Relaxed surfaces of PrB2Ir4Hg2 (P-31m)

Miller indices refer to the conventional cell with roughly a = 5.7 Å, c = 16.0 Å. A slab's termination, or an adsorbate's site, needn't be the most stable one. Unless it was free, the lattice is the bulk crystal's, which may come from another functional.

A (0001) slab (6 B, 6 Hg, 12 Ir and 3 Pr atoms), relaxed in r2SCAN:
27
Lattice="5.675 0 0 -2.8375 4.9147 0 0 0 29.1203" pbc="T T F"
Hg 3.925 0 7.802
Hg 0.875 1.515 7.802
Hg -1.963 3.399 7.802
Ir 2.832 0 10.275
Ir -1.416 2.452 10.275
Ir 1.422 2.463 10.275
Pr 0 0 11.22
B 2.838 1.638 11.555
B 0 3.276 11.555
Ir 2.823 0 13.113
Ir -1.411 2.445 13.113
Ir 1.426 2.47 13.113
Pr 0 0 14.56
B 2.838 1.638 14.56
B 0 3.276 14.56
Ir 2.852 0 16.007
Ir 1.411 2.445 16.007
Ir -1.426 2.47 16.007
B 2.838 1.638 17.565
B 0 3.276 17.565
Pr 0 0 17.901
Ir 2.843 0 18.846
Ir -1.422 2.463 18.846
Ir 1.416 2.452 18.846
Hg 1.75 0 21.319
Hg -0.875 1.515 21.319
Hg 1.963 3.399 21.319

A (10-10) slab (18 B, 18 Hg, 36 Ir and 9 Pr atoms), relaxed in r2SCAN with the first 27 atoms held:
81
Lattice="5.675 0 0 0 16.0428 0 0 0 28.7094" pbc="T T F"
B 0 0 12.738
B 0 3.006 12.738
Hg 1.917 6.78 12.695
Hg 3.758 9.263 12.695
B 0 13.037 12.738
Ir 4.249 1.447 13.544
Ir 1.423 4.291 13.55
Ir 4.252 11.752 13.55
Ir 1.426 14.596 13.544
Ir 1.411 1.447 13.571
Ir 4.261 4.291 13.565
Ir 1.414 11.752 13.565
Ir 4.264 14.596 13.571
B 2.838 0 14.376
B 2.838 3.006 14.376
Hg 4.754 6.78 14.42
Hg 0.921 9.263 14.42
B 2.838 13.037 14.376
Pr 0 0 16.015
Ir 2.853 1.447 16.015
Pr 0 3.37 16.015
Ir 2.829 4.291 16.015
Hg 1.841 6.78 16.015
Hg 3.834 9.263 16.015
Ir 2.846 11.752 16.015
Pr 0 12.673 16.015
Ir 2.822 14.596 16.015
B 2.84 2.944 8.108
Hg 5.671 6.616 8.092
Hg 0.004 9.427 8.092
B 2.835 13.098 8.108
B 2.838 0 8.273
Ir 1.383 4.206 8.562
Ir 4.286 4.211 8.583
Hg 2.82 6.595 8.574
Hg 2.855 9.448 8.574
Ir 1.389 11.831 8.583
Ir 4.292 11.836 8.562
Ir 1.427 1.427 8.71
Ir 4.25 1.432 8.715
Ir 1.425 14.61 8.715
Ir 4.248 14.616 8.71
B 0 0 9.455
B 0.002 3.003 9.471
B 5.673 13.04 9.471
Ir 0.012 1.449 11.132
Pr 2.819 3.436 11.058
Ir 5.65 4.304 11.113
Ir 0.025 11.738 11.113
Pr 2.856 12.607 11.058
Ir 5.663 14.594 11.132
Pr 2.838 0 11.161
Hg 4.718 6.835 11.216
Hg 0.957 9.207 11.216
B 2.838 0 17.636
B 2.816 3.015 17.668
B 2.859 13.027 17.668
Hg 5.3 6.686 18.024
Hg 0.375 9.357 18.024
Ir 4.245 1.436 18.43
Ir 1.412 1.451 18.404
Ir 1.43 14.606 18.43
Ir 4.263 14.592 18.404
Ir 1.4 4.306 18.5
Ir 4.242 4.273 18.506
Ir 4.275 11.737 18.5
Ir 1.433 11.77 18.506
B 5.669 2.961 19.295
Hg 2.531 6.675 19.321
Hg 3.144 9.367 19.321
B 0.006 13.082 19.295
B 0 0 19.371
Pr 2.838 0 20.73
Ir 0.014 1.465 20.84
Ir 5.661 14.577 20.84
Pr 2.831 3.622 20.943
Pr 2.844 12.421 20.943
Ir 5.67 4.014 21.049
Ir 0.005 12.029 21.049
Hg 5.562 6.621 21.589
Hg 0.113 9.422 21.589

A (20-21) slab (30 B, 30 Hg, 60 Ir and 15 Pr atoms), relaxed in r2SCAN with the first 53 atoms held:
135
Lattice="5.675 0 0 2.8375 32.4598 0 0 0 28.42" pbc="T T F"
Hg 3.758 8.17 12.024
Pr 2.838 18.444 11.984
Ir 1.423 3.127 12.116
Ir 4.261 3.124 12.131
Ir 5.666 19.355 12.123
B 5.675 31.22 12.283
Hg 4.679 21.816 12.5
B 5.675 11.895 12.638
B 2.838 1.731 12.738
Hg 6.671 24.27 12.876
B 5.675 14.866 13.093
Ir 4.252 10.501 13.245
Ir 1.414 10.499 13.261
Ir 5.684 26.73 13.253
Hg 4.754 5.455 13.353
Pr 2.838 27.641 13.393
B 5.675 17.837 13.548
Hg 0.921 7.909 13.729
Ir 1.426 13.314 13.671
Ir 4.264 13.31 13.697
Ir 5.66 29.542 13.684
Pr 2.838 30.972 13.903
Ir 4.249 16.174 14.109
Ir 7.086 16.17 14.135
Hg 1.917 21.574 14.077
Ir 5.69 32.402 14.122
B 2.838 11.647 14.257
Pr 5.675 1.842 14.413
Ir 7.098 18.984 14.545
Hg 3.758 24.028 14.453
Ir 2.829 2.753 14.552
Ir 4.261 18.982 14.56
B 2.838 14.618 14.712
Hg 1.841 5.214 14.929
B 5.675 27.753 15.067
B 2.838 17.588 15.168
Hg 3.834 7.668 15.305
B 5.675 30.724 15.522
Ir 2.846 10.128 15.682
Ir 4.252 26.359 15.675
Ir 7.089 26.357 15.69
Pr 5.675 11.039 15.822
Hg 4.754 21.313 15.782
B 2.838 1.235 15.977
Ir 2.822 12.94 16.113
Ir 4.264 29.167 16.126
Ir 7.101 29.171 16.1
Hg 6.596 23.767 16.158
Pr 5.675 14.37 16.332
Hg 4.754 4.972 16.506
Ir 4.249 32.032 16.538
Ir 2.853 15.8 16.551
Ir 7.086 32.028 16.564
Hg 3.435 25.29 7.478
B 2.838 12.523 8.102
Ir 2.879 27.782 8.348
Ir 4.304 11.239 8.418
Ir 1.406 11.198 8.491
B 2.839 15.473 8.65
Pr 5.713 28.199 8.562
Hg 3.857 8.614 8.715
Ir 1.442 13.972 8.896
Ir 4.247 14 8.889
Ir 2.811 30.269 8.912
B 2.838 18.412 8.976
Hg 4.743 5.891 9.159
Pr 5.669 31.72 9.237
Ir 4.248 16.827 9.327
Ir 7.101 16.807 9.316
Hg 5.622 22.058 9.338
Ir 5.709 0.788 9.371
B 5.676 12.339 9.431
Pr 2.873 2.877 9.612
Ir 4.291 19.599 9.605
Ir 7.046 19.588 9.583
Hg 5.934 24.835 9.648
Ir 5.7 3.392 9.67
B 5.674 15.3 9.824
Hg 2.762 21.919 10.037
Hg 1.103 8.402 10.223
B 2.844 28.534 10.234
B 5.672 18.276 10.317
B 2.847 31.524 10.551
Hg 3.139 24.61 10.807
Ir 4.266 27.095 10.825
Ir 7.121 27.065 10.824
Ir 5.695 10.818 10.863
Pr 2.856 11.733 10.958
B 5.675 1.939 11.142
Hg 1.682 5.745 11.316
Ir 5.664 13.661 11.289
Ir 4.26 29.914 11.302
Ir 7.103 29.904 11.322
Pr 2.838 15.081 11.53
Ir 4.245 0.305 11.735
Ir 5.69 16.522 11.722
Ir 1.406 0.3 11.776
B 5.697 28.25 11.808
B 2.839 27.5 16.716
Pr 5.665 17.754 16.878
Ir 1.415 2.412 16.976
Ir 4.263 2.382 16.951
Ir 2.825 18.647 16.954
Hg 7.52 21.159 17.048
B 2.837 30.4 17.318
B 2.84 11.178 17.502
B 5.684 0.945 17.57
Hg 5.737 7.488 17.841
B 2.841 14.163 17.991
Ir 2.813 25.951 18.132
Hg 1.919 4.773 18.217
Ir 4.224 9.848 18.194
Ir 1.454 9.855 18.202
Pr 5.645 26.649 18.198
B 2.842 17.145 18.426
Ir 1.411 12.64 18.511
Ir 4.269 12.637 18.501
Ir 2.833 28.636 18.469
Hg 2.904 7.41 18.555
Pr 5.683 30.24 18.608
B 5.674 11.033 18.832
Ir 1.41 15.492 18.934
Ir 4.274 15.489 18.94
Ir 2.875 31.691 18.938
Hg 4.271 23.62 19.047
Pr 2.787 1.312 19.234
B 5.678 13.992 19.169
Hg 7.111 23.707 19.287
Ir 5.618 1.768 19.417
Ir 4.237 18.269 19.426
Ir 7.116 18.275 19.415
B 5.682 16.931 19.707
Hg 5.686 20.693 19.703
Hg 4.692 4.322 19.808
Hg 2.87 20.752 19.844

A (20-21) slab (30 B, 30 Hg, 60 Ir and 15 Pr atoms), relaxed in r2SCAN with the first 55 atoms held:
135
Lattice="5.675 0 0 2.8375 32.4598 0 0 0 29.0345" pbc="T T F"
Pr 2.838 15.114 12.088
Ir 1.411 0.312 12.32
Ir 4.249 0.316 12.294
Hg 1.917 5.716 12.262
Ir 5.69 16.544 12.307
B 5.675 28.249 12.443
Hg 3.758 8.17 12.638
Pr 2.838 18.444 12.598
Ir 1.423 3.127 12.73
Ir 4.261 3.124 12.746
Ir 5.666 19.355 12.738
B 5.675 31.22 12.898
Hg 4.679 21.816 13.115
B 5.675 11.895 13.253
B 2.838 1.731 13.353
Hg 6.671 24.27 13.491
B 5.675 14.866 13.708
Ir 1.414 10.499 13.875
Ir 4.252 10.501 13.86
Ir 5.684 26.73 13.868
Hg 4.754 5.455 13.967
Pr 2.838 27.641 14.007
B 5.675 17.837 14.163
Hg 0.921 7.909 14.343
Ir 1.426 13.314 14.285
Ir 4.264 13.31 14.311
Ir 5.66 29.542 14.298
Pr 2.838 30.972 14.517
Ir 4.249 16.174 14.723
Ir 7.086 16.17 14.749
Hg 1.917 21.574 14.691
Ir 5.69 32.402 14.736
B 2.838 11.647 14.872
Pr 5.675 1.842 15.027
Hg 3.758 24.028 15.067
Ir 2.829 2.753 15.167
Ir 4.261 18.982 15.175
Ir 7.098 18.984 15.159
B 2.838 14.618 15.327
Hg 1.841 5.214 15.544
B 5.675 27.753 15.682
B 2.838 17.588 15.782
Hg 3.834 7.668 15.92
B 5.675 30.724 16.137
Ir 2.846 10.128 16.297
Ir 4.252 26.359 16.289
Ir 7.089 26.357 16.304
Pr 5.675 11.039 16.436
Hg 4.754 21.313 16.396
B 2.838 1.235 16.592
Ir 2.822 12.94 16.727
Ir 4.264 29.167 16.74
Ir 7.101 29.171 16.714
Hg 6.596 23.767 16.772
Pr 5.675 14.37 16.946
Hg 3.421 25.286 8.115
Hg 5.611 8.72 8.579
Hg 2.798 8.925 8.566
B 2.824 12.568 8.718
Ir 1.365 11.244 8.992
Ir 4.289 11.248 8.983
Ir 2.868 27.784 8.974
Hg 5.614 5.863 9.112
Pr 5.702 28.215 9.186
B 2.829 15.489 9.251
Ir 1.416 13.996 9.501
Ir 4.236 14 9.499
Ir 2.806 30.274 9.51
B 2.828 18.437 9.58
Pr 5.672 31.749 9.821
Ir 4.24 16.841 9.919
Ir 7.095 16.834 9.906
Hg 5.605 22.074 9.928
Ir 5.689 0.842 9.966
B 5.664 12.348 10.03
Pr 2.884 2.994 10.212
Ir 4.281 19.617 10.218
Ir 7.038 19.612 10.198
Hg 5.939 24.848 10.245
Ir 5.716 3.43 10.291
B 5.666 15.318 10.44
Hg 2.749 21.932 10.682
B 5.665 18.294 10.924
B 2.836 28.54 10.858
B 2.841 31.545 11.124
Hg 1.042 8.315 11.328
Hg 3.143 24.617 11.434
Ir 4.256 27.099 11.442
Ir 7.108 27.074 11.445
Ir 5.687 10.818 11.465
Pr 2.842 11.721 11.537
B 5.674 1.931 11.781
Ir 5.66 13.667 11.902
Ir 4.262 29.925 11.9
Ir 7.1 29.915 11.925
Ir 2.852 15.816 17.132
Ir 4.25 32.028 17.109
Ir 7.088 32.018 17.134
B 2.838 27.552 17.254
Pr 5.67 17.762 17.498
Ir 1.404 2.41 17.59
Ir 4.257 2.384 17.593
Hg 5.369 4.866 17.6
Ir 2.826 18.665 17.57
Hg 7.47 21.169 17.706
B 2.834 30.398 17.911
B 2.848 11.189 18.11
B 5.677 0.943 18.176
Hg 5.763 7.551 18.353
B 2.847 14.165 18.594
Ir 2.797 26.053 18.744
Hg 2.574 4.635 18.789
Ir 1.474 9.872 18.837
Ir 4.232 9.867 18.816
Pr 5.629 26.489 18.822
B 2.849 17.135 19.004
Hg 2.907 7.41 19.107
Ir 1.418 12.649 19.129
Ir 4.273 12.643 19.116
Ir 2.824 28.642 19.068
Pr 5.678 30.194 19.214
B 5.684 11.047 19.454
Ir 1.421 15.487 19.534
Ir 4.277 15.483 19.536
Ir 2.869 31.669 19.525
Pr 2.811 1.268 19.849
B 5.684 13.994 19.784
Hg 2.899 23.621 19.922
Ir 7.147 18.239 20.043
Ir 5.645 1.699 20.06
Ir 4.224 18.235 20.051
B 5.689 16.915 20.317
Hg 5.715 20.558 20.468
Hg 2.901 20.763 20.456
Hg 5.091 4.198 20.919

A (10-11) slab (18 B, 18 Hg, 36 Ir and 9 Pr atoms), relaxed in r2SCAN with the first 30 atoms held:
81
Lattice="5.675 0 0 2.8375 16.7787 0 0 0 29.4326" pbc="T T F"
Ir 5.69 15.283 12.217
Hg 4.754 4.071 12.254
B 5.675 10.546 12.479
Pr 5.675 0.343 12.78
Ir 4.252 9.079 12.878
Ir 7.089 9.075 12.893
Hg 6.596 6.444 12.981
Ir 2.829 1.224 13.05
B 5.675 13.42 13.359
Ir 4.264 11.793 13.732
Ir 7.101 11.8 13.706
Hg 1.841 3.604 13.779
B 2.838 10.066 14.046
B 5.675 16.293 14.24
Hg 3.834 5.977 14.506
Ir 4.249 14.567 14.554
Ir 7.086 14.559 14.579
B 2.838 12.94 14.926
Ir 2.846 8.357 15.235
Hg 4.754 3.136 15.304
Ir 1.423 0.502 15.407
Ir 4.261 0.506 15.392
Pr 5.675 9.238 15.505
B 2.838 15.814 15.806
Hg 6.596 5.51 16.031
Ir 2.822 11.077 16.068
Pr 5.675 12.46 16.492
Ir 2.853 13.843 16.916
Hg 1.917 2.631 16.953
B 2.838 9.106 17.178
Hg 4.197 5.097 8.104
Hg 3.795 7.968 8.121
B 2.835 11.941 8.106
Pr 2.904 1.507 8.215
Ir 4.289 10.606 8.202
Ir 7.054 10.6 8.246
Ir 5.588 2.823 8.59
B 2.823 14.777 8.999
Ir 4.238 13.29 9.069
Ir 7.093 13.268 9.07
B 5.649 11.528 9.392
B 5.676 0.988 9.476
Hg 6.603 7.383 9.664
Ir 4.217 16.014 9.905
Ir 7.101 16.012 9.865
Hg 1.707 4.651 10.132
B 5.665 14.427 10.196
Ir 5.701 9.774 10.544
Ir 4.273 1.92 10.738
Ir 1.433 1.975 10.66
Pr 2.853 10.64 10.781
B 2.815 0.497 11.124
Hg 3.652 6.928 11.304
Ir 5.662 12.518 11.386
Pr 2.835 13.859 11.85
Ir 1.416 7.64 17.606
Ir 4.251 7.63 17.612
Pr 5.652 15.742 17.574
Hg 4.03 4.981 17.81
Ir 2.809 16.55 17.767
B 2.837 11.985 18.056
Hg 4.709 2.235 18.253
Ir 4.258 10.382 18.379
Ir 7.109 10.373 18.405
B 5.666 8.633 18.768
Hg 1.384 4.771 19.005
B 2.833 14.819 18.96
Ir 4.279 13.171 19.181
Ir 7.085 13.166 19.176
B 5.673 11.393 19.702
Ir 5.677 6.964 20.073
Pr 2.844 7.728 20.145
Ir 4.221 15.739 20.189
Ir 7.098 15.732 20.176
B 5.665 14.312 20.544
Ir 5.675 9.515 20.672
Hg 2.811 1.222 20.921
Hg 5.655 1.41 21.021
Pr 2.85 11.364 21.043
Hg 5.041 4.464 21.149
Ir 5.691 12.402 21.428

A (10-11) slab (18 B, 18 Hg, 36 Ir and 9 Pr atoms), relaxed in r2SCAN:
81
Lattice="5.675 0 0 2.8375 16.7787 0 0 0 29.4631" pbc="T T F"
Hg 3.061 9.186 8.075
B 2.889 2.516 8.447
Ir 1.402 0.955 8.571
Ir 4.335 0.963 8.575
Hg 5.723 6.033 8.578
B 2.91 16.068 8.627
Hg 2.875 6.177 8.699
Ir 2.889 11.83 8.776
Pr 5.727 12.137 9.001
Ir 1.493 3.748 9.215
Ir 4.282 3.765 9.265
B 5.719 2.265 9.484
Ir 2.849 14.292 9.59
Hg 5.87 8.591 9.654
Pr 5.689 15.527 9.998
Ir 0.024 0.129 10.738
B 2.859 12.118 10.768
Ir 4.29 10.622 11.014
Ir 7.128 10.602 11.025
Hg 3.073 8.128 11.225
Pr 2.885 1.904 11.267
Ir 5.733 2.914 11.514
Hg 4.397 5.38 11.617
B 2.85 14.995 11.603
Ir 4.276 13.348 11.917
Ir 7.108 13.333 11.933
B 5.705 11.603 12.184
B 5.718 1.126 12.628
Ir 4.27 16.065 12.943
Ir 7.093 16.064 12.922
Hg 6.369 7.301 13.033
Hg 1.737 4.665 13.065
B 5.689 14.467 13.201
Ir 5.684 9.857 13.335
Pr 2.854 10.76 13.669
Ir 1.445 2.037 13.874
Ir 4.301 2.01 13.856
B 2.862 0.516 14.167
Ir 5.663 12.547 14.225
Hg 3.525 6.79 14.277
Pr 2.838 13.9 14.732
Hg 4.987 4.23 15.186
Ir 5.687 15.252 15.239
B 5.651 10.504 15.296
Ir 4.211 9.01 15.607
Ir 7.067 8.983 15.589
Pr 5.659 0.26 15.794
Ir 2.828 1.164 16.128
B 5.661 13.333 16.262
Hg 2.143 3.719 16.43
Hg 1.101 6.356 16.398
Ir 4.257 11.735 16.541
Ir 7.08 11.734 16.52
B 2.795 9.894 16.835
B 5.645 16.197 17.279
Ir 4.242 14.466 17.53
Ir 7.074 14.451 17.546
Hg 4.116 5.641 17.846
Ir 2.78 8.106 17.949
B 2.825 12.804 17.86
Hg 5.44 2.892 18.238
Pr 5.628 9.117 18.197
Ir 1.385 0.418 18.438
Ir 4.222 0.398 18.449
Ir 2.814 10.891 18.725
B 2.816 15.681 18.695
Pr 5.661 12.272 19.465
Hg 2.642 2.43 19.809
Ir 2.826 13.507 19.873
B 2.794 8.756 19.979
Ir 1.344 7.272 20.248
Ir 4.23 7.255 20.198
Pr 5.623 15.663 20.462
Ir 2.787 15.97 20.687
Hg 5.638 4.843 20.764
B 2.765 11.731 20.836
Hg 2.79 4.987 20.885
Ir 4.178 10.057 20.888
Ir 7.11 10.065 20.892
B 5.624 8.505 21.016
Hg 5.452 1.834 21.388

A (10-12) slab (18 B, 18 Hg, 36 Ir and 9 Pr atoms), relaxed in r2SCAN with the first 52 atoms held:
81
Lattice="5.675 0 0 0 18.8146 0 0 0 32.3856" pbc="T T F"
Ir 2.853 14.913 12.078
B 0 9.405 12.546
Ir 1.426 11.155 12.673
Ir 4.264 11.169 12.65
B 2.838 12.823 12.719
Pr 0 16.553 13.083
Hg 3.758 4.497 13.33
Ir 0.009 7.453 13.271
Hg 4.754 1.479 13.505
Ir 2.829 17.338 13.564
Pr 2.838 8.239 13.752
B 0 11.968 14.116
Ir 1.411 13.636 14.162
Ir 4.249 13.622 14.185
B 2.838 15.386 14.289
Hg 0.921 3.596 14.802
Ir 5.66 9.878 14.757
Hg 1.841 0.646 14.864
B 0 7.693 15.34
Ir 1.414 6.165 15.373
Ir 4.252 6.173 15.36
Pr 2.838 11.112 15.513
B 0 14.53 15.686
Ir 1.423 16.05 15.666
Ir 4.261 16.058 15.653
Hg 3.834 2.763 16.161
Hg 4.754 18.627 16.224
Ir 0.015 12.345 16.269
B 2.838 6.837 16.736
Ir 1.426 8.601 16.841
Ir 4.264 8.587 16.864
B 0 10.256 16.91
Pr 2.838 13.985 17.273
Hg 0.921 1.93 17.521
Ir 2.846 4.885 17.462
Hg 1.917 17.726 17.695
Ir 5.666 14.771 17.755
Pr 0 5.671 17.943
B 2.838 9.4 18.307
Ir 1.411 11.055 18.375
Ir 4.249 11.068 18.353
B 0 12.819 18.48
Ir 2.822 7.311 18.948
Hg 3.758 1.028 18.992
Hg 4.679 16.893 19.055
B 2.838 5.126 19.53
Ir 1.414 3.605 19.55
Ir 4.252 3.597 19.564
Pr 0 8.544 19.704
Ir 1.423 13.491 19.843
B 2.838 11.963 19.877
Ir 4.261 13.483 19.857
Hg 3.633 8.272 7.596
Ir 2.889 10.367 9.122
Hg 0.31 7.038 9.246
Pr 0.054 10.612 9.497
Ir 2.79 12.455 10.641
Hg 3.247 6.266 10.692
B 2.84 10.323 11.131
Ir 1.446 8.731 11.178
Ir 4.25 8.752 11.178
Pr 5.658 13.567 11.418
Hg 0.925 5.197 12.072
Ir 2.842 9.772 20.434
B 0.002 4.441 20.639
Hg 2.668 15.745 20.86
Ir 1.415 6.04 21.025
Ir 4.279 6.047 20.989
B 2.841 7.653 21.12
Pr 0.007 11.38 21.446
Ir 2.843 12.179 21.922
Hg 5.588 14.935 21.913
B 0.003 6.99 22.188
Ir 1.41 8.469 22.502
Ir 4.273 8.466 22.5
B 2.843 10.206 22.642
B 0.003 9.518 23.768
Hg 2.861 14.142 23.792
Ir 1.448 10.854 23.977
Ir 4.235 10.853 23.981
Hg 0.017 13.217 24.484

A (20-23) slab (30 B, 30 Hg, 60 Ir and 15 Pr atoms), relaxed in r2SCAN with the first 54 atoms held:
135
Lattice="5.675 0 0 2.8375 35.3111 0 0 0 26.5388" pbc="T T F"
Pr 2.838 19.691 11.42
Hg 1.917 23.456 11.395
B 5.675 15.945 11.501
Hg 3.834 8.417 11.648
Ir 1.426 14.294 11.63
Ir 2.822 31.944 11.642
B 2.838 12.53 11.735
Ir 4.264 14.283 11.654
Ir 1.423 2.87 11.812
Ir 4.261 2.876 11.798
Ir 5.666 20.529 11.805
B 5.675 1.363 12.012
Hg 4.754 5.495 12.06
Pr 5.675 33.259 12.246
Hg 3.758 25.712 12.431
B 2.838 29.844 12.479
Ir 2.846 10.678 12.687
Ir 4.252 28.331 12.694
Ir 7.089 28.337 12.68
Ir 4.249 16.924 12.838
B 5.675 18.676 12.756
Hg 4.679 22.79 12.844
Ir 2.853 34.574 12.85
Ir 1.411 16.912 12.862
B 2.838 15.261 12.99
Hg 0.921 7.751 13.097
Pr 5.675 11.516 13.072
Hg 1.917 4.775 13.628
Pr 2.838 1.01 13.653
B 2.838 32.575 13.734
Ir 2.822 13.263 13.875
Hg 6.671 25.046 13.88
Ir 4.264 30.924 13.863
Ir 7.101 30.913 13.887
Ir 5.666 1.847 14.038
Ir 4.261 19.499 14.044
Ir 7.098 19.506 14.031
B 5.675 29.16 13.968
B 2.838 17.992 14.245
Hg 1.917 22.124 14.293
Pr 5.675 14.577 14.479
Hg 3.758 7.03 14.664
B 2.838 11.162 14.712
Ir 4.252 9.649 14.927
Ir 1.414 9.655 14.913
Ir 5.684 27.308 14.92
B 2.838 35.306 14.989
Hg 4.679 4.109 15.077
Ir 2.853 15.892 15.083
Ir 4.249 33.542 15.095
Ir 7.086 33.553 15.071
B 5.675 31.891 15.223
Hg 3.758 24.38 15.33
Pr 2.838 28.145 15.305
Hg 5.745 28.075 7.896
Pr 8.472 35.063 7.975
Ir 4.217 30.45 8.282
Ir 7.116 30.461 8.269
B 5.665 31.816 8.27
Ir 5.632 13.065 8.421
Ir 2.854 1.387 8.557
Pr 2.791 13.336 8.643
B 5.65 17.268 8.606
Hg 2.803 24.097 8.561
Hg 4.103 6.333 8.689
Ir 4.293 18.961 8.669
Ir 7.019 18.976 8.661
B 2.818 20.516 8.687
Hg 4.043 9.384 8.797
Hg 3.045 27.026 9.002
B 5.666 34.73 9.11
Pr 5.725 3.125 9.25
Hg 5.58 24.17 9.207
Ir 5.664 15.408 9.398
Ir 7.032 21.702 9.45
Ir 4.282 33.01 9.401
Ir 7.046 33.008 9.407
B 2.826 31.254 9.539
Hg 1.284 6.273 9.556
Ir 4.196 21.704 9.589
B 5.631 20.174 9.718
Ir 2.88 4.065 9.763
Pr 2.838 16.642 9.876
Hg 1.144 9.039 10.008
Ir 4.233 11.639 10.421
B 5.666 13.13 10.429
B 2.835 2.094 10.48
Ir 1.407 11.647 10.475
Ir 2.825 29.338 10.461
Ir 1.398 0.269 10.64
Ir 4.24 0.254 10.681
Ir 5.691 17.912 10.733
Hg 6.221 26.575 10.773
B 2.828 33.961 10.772
Pr 5.66 30.176 10.85
Pr 5.687 17.629 15.87
Ir 1.421 12.288 16.042
Ir 4.269 12.296 16.017
B 2.841 13.841 15.976
Hg 5.138 21.254 15.953
Ir 5.659 29.927 15.993
Ir 1.432 0.897 16.245
Ir 4.279 0.899 16.297
B 5.677 10.322 16.306
Ir 2.848 18.491 16.266
B 5.682 34.721 16.286
Hg 1.743 3.517 16.715
Ir 5.628 8.353 16.876
Pr 2.837 31.198 16.866
B 5.72 27.662 17.006
Ir 7.156 26.133 17.135
Hg 1.726 6.341 17.154
B 2.84 16.559 17.202
Ir 1.387 14.827 17.262
Ir 4.294 14.823 17.263
Ir 4.318 26.137 17.272
Ir 5.685 32.43 17.324
Pr 2.81 9.79 17.496
B 5.673 13.158 17.453
Hg 5.767 23.668 17.521
Hg 2.63 20.809 17.72
Hg 4.501 3.136 17.948
B 2.857 27.324 18.035
Hg 4.545 6.166 18.102
Ir 5.67 11.209 18.085
Ir 4.334 28.862 18.063
Ir 7.056 28.876 18.055
B 5.703 30.574 18.121
Pr 2.881 34.509 18.076
Hg 2.87 23.741 18.161
Ir 5.712 34.776 18.292
B 5.679 16.033 18.36
Ir 1.45 17.399 18.433
Ir 4.227 17.382 18.447
Hg 5.587 19.778 18.812

A (11-20) slab (24 B, 24 Hg, 48 Ir and 12 Pr atoms), relaxed in r2SCAN with the first 38 atoms held:
108
Lattice="9.8294 0 0 0 16.0428 0 0 0 26.0046" pbc="T T F"
Hg 1.595 9.263 11.554
Hg 4.915 9.263 11.629
Hg 8.235 9.263 11.554
Ir 2.444 1.447 12.044
Ir 7.385 1.447 12.044
Ir 2.45 11.752 12.047
Ir 7.38 11.752 12.047
Ir 2.465 4.291 12.056
Ir 7.364 4.291 12.056
Ir 2.471 14.596 12.059
Ir 7.359 14.596 12.059
Hg 0 6.78 12.474
Hg 3.32 6.78 12.55
Hg 6.509 6.78 12.55
B 1.638 0 13.47
Pr 4.915 0 13.47
B 8.191 0 13.47
Ir 0 1.447 13.486
B 1.638 3.006 13.47
B 8.191 3.006 13.47
Pr 4.915 3.37 13.47
Ir 0 4.291 13.461
Ir 0 11.752 13.479
Pr 4.915 12.673 13.47
B 1.638 13.037 13.47
B 8.191 13.037 13.47
Ir 0 14.596 13.455
Hg 3.32 9.263 14.391
Hg 6.509 9.263 14.391
Hg 0 9.263 14.466
Ir 2.471 1.447 14.881
Ir 7.359 1.447 14.881
Ir 2.45 4.291 14.893
Ir 7.38 4.291 14.893
Ir 2.465 11.752 14.885
Ir 7.364 11.752 14.885
Ir 2.444 14.596 14.897
Ir 7.385 14.596 14.897
Pr 4.915 3.591 7.935
Ir 0 11.875 7.858
Pr 4.915 12.424 7.91
Pr 4.915 0.004 7.957
B 1.547 3.041 8.017
B 8.282 3.041 8.017
Ir 0 4.325 8.005
B 1.56 13.074 7.985
B 8.269 13.074 7.985
Ir 0 14.677 8.015
B 1.509 0.038 8.129
B 8.32 0.038 8.129
Ir 0 1.509 8.059
Hg 0 9.283 8.364
Hg 1.484 6.775 8.747
Hg 8.346 6.775 8.747
Hg 3.263 9.183 8.823
Hg 6.566 9.183 8.823
Ir 2.597 1.482 9.089
Ir 7.233 1.482 9.089
Ir 2.571 14.588 9.092
Ir 7.258 14.588 9.092
Ir 2.492 4.329 9.194
Ir 7.337 4.329 9.194
Ir 2.503 11.75 9.166
Ir 7.326 11.75 9.166
Hg 4.915 6.83 9.538
Ir 4.915 1.472 10.605
Ir 4.915 4.363 10.605
Ir 4.915 11.74 10.617
Ir 4.915 14.587 10.57
B 3.28 0.011 10.667
B 6.549 0.011 10.667
B 3.31 3.028 10.661
B 6.52 3.028 10.661
Pr 0 3.389 10.714
Pr 0 12.642 10.662
B 3.284 13.035 10.652
B 6.545 13.035 10.652
Pr 0 -0.001 10.777
Hg 4.915 6.754 15.308
Hg 1.53 6.787 15.525
Hg 8.299 6.787 15.525
Ir 4.915 14.635 16.133
Ir 4.915 1.418 16.181
B 3.305 2.949 16.324
B 6.525 2.949 16.324
Pr 0 3.313 16.262
Ir 4.915 4.247 16.333
Ir 4.915 11.773 16.318
B 3.33 13.108 16.278
B 6.5 13.108 16.278
Pr 0 12.485 16.439
Pr 0 15.969 16.389
B 3.266 0.005 16.468
B 6.563 0.005 16.468
Hg 1.581 9.265 17.471
Hg 4.915 9.3 17.504
Hg 8.248 9.265 17.471
Ir 2.359 1.488 17.56
Ir 7.47 1.488 17.56
Ir 2.535 11.84 17.633
Ir 7.294 11.84 17.633
Ir 2.39 14.541 17.565
Ir 7.439 14.541 17.565
Ir 2.451 4.221 17.656
Ir 7.379 4.221 17.656
Hg 3.332 6.73 18.257
Hg 6.498 6.73 18.257
Hg 0 5.01 18.845
